Relaxed structures: Cmcm TaB(111) on Fm-3m Cu(111)

2 cells of TaB(111) on 7 of Cu(111), with [10-1] along [1-21]; the film is strained by −1.3% and −3.9% in the plane and +1.0% along its normal. The learned potential PET-MAD placed the film on the substrate, for up to three pairs of terminations. DFT then relaxed up to 6 Å on each side of the interface, with the rest of the substrate held and the rest of the film rigid, and the same atoms of each slab alone.

The interface (24 B, 42 Cu and 24 Ta atoms), relaxed in r2SCAN+rVV10:
90
Lattice="0 4.3716 0 -8.8338 -2.1858 0 0 0 38.4" pbc="T T F"
Cu -7.571 -1.462 7.263
Cu -6.309 0.724 7.263
Cu -3.785 0.724 7.263
Cu -1.261 0.724 7.263
Cu -5.047 2.909 7.263
Cu -2.523 2.909 7.263
Cu 0.001 2.909 7.263
Cu -6.31 -0.734 9.291
Cu -3.786 -0.734 9.291
Cu -7.572 1.452 9.291
Cu -5.048 1.452 9.291
Cu -2.524 1.452 9.291
Cu 0 1.452 9.291
Cu -1.262 3.638 9.291
Cu -8.829 -2.184 11.323
Cu -7.567 0.002 11.323
Cu -5.043 0.002 11.323
Cu -2.519 0.002 11.323
Cu -6.305 2.188 11.323
Cu -3.781 2.188 11.323
Cu -1.257 2.188 11.323
Cu -7.543 -1.411 13.336
Cu -8.826 0.761 13.349
Cu -6.275 0.744 13.372
Cu -3.764 0.728 13.414
Cu -1.257 0.748 13.361
Cu -4.99 2.912 13.391
Cu -2.499 2.937 13.398
Cu -7.558 1.547 15.316
Cu -0.005 1.492 15.344
Cu -6.199 -0.773 15.381
Cu -2.495 1.502 15.429
Cu -1.217 3.695 15.447
Cu -3.736 -0.714 15.544
Cu -5.037 1.4 15.492
Cu -7.468 0.077 17.124
Cu -8.751 -2.042 17.519
Cu -2.383 0.163 17.51
Cu -3.824 2.11 17.48
Cu -1.114 2.338 17.508
Cu -6.346 2.164 17.567
Cu -4.947 -0.102 17.921
B -3.382 0.837 19.35
B -7.795 1.929 19.397
Ta -7.117 -0.243 19.544
Ta -2.684 3.039 19.597
Ta -0.966 0.874 19.998
Ta -5.365 1.984 20.01
B -0.246 3.053 20.128
B -4.663 -0.204 20.161
B -8.377 -0.184 21.572
B -3.959 3.1 21.577
Ta -3.247 0.919 21.756
Ta -7.664 2.008 21.759
Ta -5.941 -0.152 22.205
Ta -1.518 3.125 22.212
B -0.811 0.945 22.392
B -5.233 2.04 22.394
B -4.519 0.984 23.778
B -0.101 4.263 23.78
Ta -8.225 -0.107 23.971
Ta -3.808 3.174 23.97
Ta -2.084 1.005 24.432
Ta -6.5 2.098 24.432
B -5.79 -0.082 24.621
B -1.373 3.197 24.621
B -5.08 -1.122 25.994
B -0.663 2.156 25.994
Ta -4.371 1.069 26.184
Ta -8.788 2.162 26.184
Ta -7.066 -0.007 26.644
Ta -2.65 3.272 26.644
B -1.939 1.091 26.828
B -6.356 2.184 26.828
B -1.233 0.035 28.211
B -5.65 1.128 28.211
Ta -4.941 -1.052 28.403
Ta -0.524 2.227 28.403
Ta -3.222 1.15 28.832
Ta -7.639 2.243 28.832
B -6.93 0.06 29.045
B -2.513 3.339 29.045
B -6.217 -0.994 30.567
Ta -1.077 0.102 30.556
Ta -5.494 1.195 30.556
B -1.8 2.285 30.567
Ta -8.182 0.13 31.039
Ta -3.765 3.408 31.039
B -3.107 1.212 31.173
B -7.524 2.305 31.173

The strained slab of Cmcm TaB(111) alone (24 B and 24 Ta atoms), relaxed in r2SCAN+rVV10:
48
Lattice="0 4.3716 0 -8.8338 -2.1858 0 0 0 25.6" pbc="T T F"
B -3.362 0.906 6.914
B -7.779 1.999 6.914
Ta -7.128 -0.203 7.043
Ta -2.711 3.076 7.043
B -4.683 -0.157 7.45
B -0.266 3.122 7.45
Ta -0.963 0.93 7.557
Ta -5.38 2.023 7.557
B -8.348 -0.146 9.058
B -3.931 3.132 9.058
Ta -3.232 0.953 9.253
Ta -7.649 2.046 9.253
Ta -5.918 -0.125 9.687
Ta -1.501 3.154 9.687
B -0.795 0.979 9.893
B -5.212 2.072 9.893
B -4.502 1.013 11.27
B -0.085 4.292 11.27
Ta -8.201 -0.073 11.456
Ta -3.784 3.205 11.456
Ta -2.062 1.039 11.924
Ta -6.479 2.131 11.924
B -5.768 -0.049 12.113
B -1.351 3.23 12.113
B -5.059 -1.089 13.486
B -0.642 2.19 13.486
Ta -4.35 1.102 13.675
Ta -8.767 2.195 13.675
Ta -7.045 0.027 14.135
Ta -2.628 3.305 14.135
B -1.917 1.124 14.32
B -6.334 2.217 14.32
B -1.212 0.068 15.703
B -5.629 1.161 15.703
Ta -4.92 -1.019 15.895
Ta -0.503 2.26 15.895
Ta -3.201 1.183 16.323
Ta -7.618 2.276 16.323
B -6.909 0.093 16.537
B -2.492 3.372 16.537
Ta -1.056 0.135 18.048
Ta -5.473 1.228 18.048
B -6.196 -0.961 18.058
B -1.779 2.318 18.058
Ta -8.161 0.163 18.531
Ta -3.744 3.441 18.531
B -3.086 1.246 18.665
B -7.503 2.339 18.665
